Relaxed crystal structures

CaHf(BO3)2 (R-3), relaxed in r2SCAN:
{"group": "R-3", "cell": {"a": 4.921, "c": 16.046}, "sites": [["Ca", "3a", 0, 0, 0], ["Hf", "3b", 0, 0, 0.5], ["B", "6c", 0, 0, 0.243], ["O", "18f", 0.2603, -0.0349, 0.2435]]}

CaLa2HfO6 (P21/c), relaxed in r2SCAN:
{"group": "P2_1/n", "cell": {"a": 5.781, "b": 5.999, "c": 8.334, "beta": 89.83}, "sites": [["Ca", "2c", 0, 0.5, 0], ["Hf", "2b", 0.5, 0, 0], ["La", "4e", 0.985, 0.0512, 0.247], ["O", "4e", 0.1201, 0.4471, 0.2654], ["O", "4e", 0.6795, 0.2886, 0.0695], ["O", "4e", 0.7076, 0.317, 0.4423]]}

Ca2SiO4 (Pnma), relaxed in r2SCAN:
{"group": "Pbnm", "cell": {"a": 5.074, "b": 11.201, "c": 6.744}, "sites": [["Ca", "4a", 0, 0, 0], ["Ca", "4c", 0.9904, 0.2807, 0.25], ["Si", "4c", 0.4272, 0.0963, 0.25], ["O", "4c", 0.7475, 0.0927, 0.25], ["O", "4c", 0.2031, 0.4608, 0.25], ["O", "8d", 0.2969, 0.1623, 0.0554]]}

Ca2SiO4 (Pnma), relaxed in PBE0:
{"group": "Pbnm", "cell": {"a": 5.075, "b": 11.244, "c": 6.751}, "sites": [["Ca", "4a", 0, 0, 0], ["Ca", "4c", 0.9916, 0.2806, 0.25], ["Si", "4c", 0.4269, 0.096, 0.25], ["O", "4c", 0.7469, 0.0928, 0.25], ["O", "4c", 0.2028, 0.4611, 0.25], ["O", "8d", 0.2969, 0.1616, 0.0558]]}

CaSnO3 (R-3), relaxed in r2SCAN:
{"group": "R-3", "cell": {"a": 5.503, "c": 15.296}, "sites": [["Ca", "6c", 0, 0, 0.3624], ["Sn", "6c", 0, 0, 0.1544], ["O", "18f", 0.3138, 0.0353, 0.2427]]}

Ca3Al2Si3O12 (Ia-3d), relaxed in r2SCAN:
{"group": "Ia-3d", "cell": {"a": 11.839}, "sites": [["Ca", "24c", 0.125, 0, 0.25], ["Al", "16a", 0, 0, 0], ["Si", "24d", 0.375, 0, 0.25], ["O", "96h", 0.0382, 0.0451, 0.6511]]}

CaHfO3 (R-3), relaxed in r2SCAN:
{"group": "R-3", "cell": {"a": 5.537, "c": 15.215}, "sites": [["Ca", "6c", 0, 0, 0.3619], ["Hf", "6c", 0, 0, 0.1509], ["O", "18f", 0.3127, 0.0373, 0.2432]]}
